Relaxed crystal structures

Zr6Al2N (Fm-3m), relaxed in r2SCAN:
{"group": "Fm-3m", "cell": {"a": 8.868}, "sites": [["Zr", "24e", 0.253, 0, 0], ["Al", "8c", 0.25, 0.25, 0.25], ["N", "4a", 0, 0, 0]]}

Zr6RuAl2 (P-62m), relaxed in r2SCAN:
{"group": "P-62m", "cell": {"a": 8.014, "c": 3.338}, "sites": [["Zr", "3f", 0.2588, 0, 0], ["Zr", "3g", 0.5996, 0, 0.5], ["Al", "2c", "1/3", "2/3", 0], ["Ru", "1b", 0, 0, 0.5]]}

Zr6RuSi2 (P-62m), relaxed in r2SCAN:
{"group": "P-62m", "cell": {"a": 7.551, "c": 3.592}, "sites": [["Zr", "3f", 0.2575, 0, 0], ["Zr", "3g", 0.5859, 0, 0.5], ["Si", "2c", "1/3", "2/3", 0], ["Ru", "1b", 0, 0, 0.5]]}

Zr6RuOs2 (I4/mcm), relaxed in r2SCAN:
{"group": "I4/mcm", "cell": {"a": 6.407, "c": 17.944}, "sites": [["Zr", "8h", 0.1808, 0.6808, 0], ["Zr", "16l", 0.1801, 0.6801, 0.3335], ["Os", "8f", 0, 0, 0.0837], ["Ru", "4a", 0, 0, 0.25]]}

Zr6ReOs2 (I4/mcm), relaxed in r2SCAN:
{"group": "I4/mcm", "cell": {"a": 6.428, "c": 17.949}, "sites": [["Zr", "8h", 0.1805, 0.6805, 0], ["Zr", "16l", 0.1795, 0.6795, 0.3334], ["Os", "8f", 0, 0, 0.0829], ["Re", "4a", 0, 0, 0.25]]}

Zr6RuOs2 (I4/mmm), relaxed in r2SCAN:
{"group": "I4/mmm", "cell": {"a": 3.293, "c": 31.787}, "sites": [["Zr", "4e", 0, 0, 0.1157], ["Zr", "4e", 0, 0, 0.2173], ["Zr", "4e", 0, 0, 0.4496], ["Os", "4e", 0, 0, 0.3334], ["Ru", "2a", 0, 0, 0]]}

Zr6Os2Ir (I4/mmm), relaxed in r2SCAN:
{"group": "I4/mmm", "cell": {"a": 3.305, "c": 31.65}, "sites": [["Zr", "4e", 0, 0, 0.1155], ["Zr", "4e", 0, 0, 0.2174], ["Zr", "4e", 0, 0, 0.4489], ["Os", "4e", 0, 0, 0.3334], ["Ir", "2a", 0, 0, 0]]}

Zr6RuOs2 (I4/mmm), relaxed in revTPSS:
{"group": "I4/mmm", "cell": {"a": 3.273, "c": 31.504}, "sites": [["Zr", "4e", 0, 0, 0.1155], ["Zr", "4e", 0, 0, 0.2176], ["Zr", "4e", 0, 0, 0.4494], ["Os", "4e", 0, 0, 0.3334], ["Ru", "2a", 0, 0, 0]]}

Zr6ReOs2 (I4/mmm), relaxed in revTPSS:
{"group": "I4/mmm", "cell": {"a": 3.282, "c": 31.567}, "sites": [["Zr", "4e", 0, 0, 0.1163], ["Zr", "4e", 0, 0, 0.2176], ["Zr", "4e", 0, 0, 0.4498], ["Os", "4e", 0, 0, 0.3332], ["Re", "2a", 0, 0, 0]]}

Zr6ReOs2 (Cmcm), relaxed in revTPSS:
{"group": "Cmcm", "cell": {"a": 9.898, "b": 14.386, "c": 4.78}, "sites": [["Zr", "4c", 0, 0.733, 0.25], ["Zr", "8g", 0.3322, 0.7316, 0.25], ["Zr", "4c", 0, 0.4228, 0.25], ["Zr", "8g", 0.334, 0.4233, 0.25], ["Re", "4c", 0, 0.0801, 0.25], ["Os", "8g", 0.3349, 0.0789, 0.25]]}

Zr6WRe2 (Cmcm), relaxed in revTPSS:
{"group": "Cmcm", "cell": {"a": 10.063, "b": 14.392, "c": 4.836}, "sites": [["Zr", "4c", 0, 0.7302, 0.25], ["Zr", "8g", 0.3314, 0.7279, 0.25], ["Zr", "4c", 0, 0.4237, 0.25], ["Zr", "8g", 0.3274, 0.4232, 0.25], ["W", "4c", 0, 0.0745, 0.25], ["Re", "8g", 0.3354, 0.0789, 0.25]]}

Zr6Re2Os (Cmcm), relaxed in r2SCAN:
{"group": "Cmcm", "cell": {"a": 10.017, "b": 14.59, "c": 4.823}, "sites": [["Zr", "4c", 0, 0.7263, 0.25], ["Zr", "8g", 0.3339, 0.7274, 0.25], ["Zr", "4c", 0, 0.4238, 0.25], ["Zr", "8g", 0.3327, 0.4237, 0.25], ["Os", "4c", 0, 0.0781, 0.25], ["Re", "8g", 0.332, 0.079, 0.25]]}
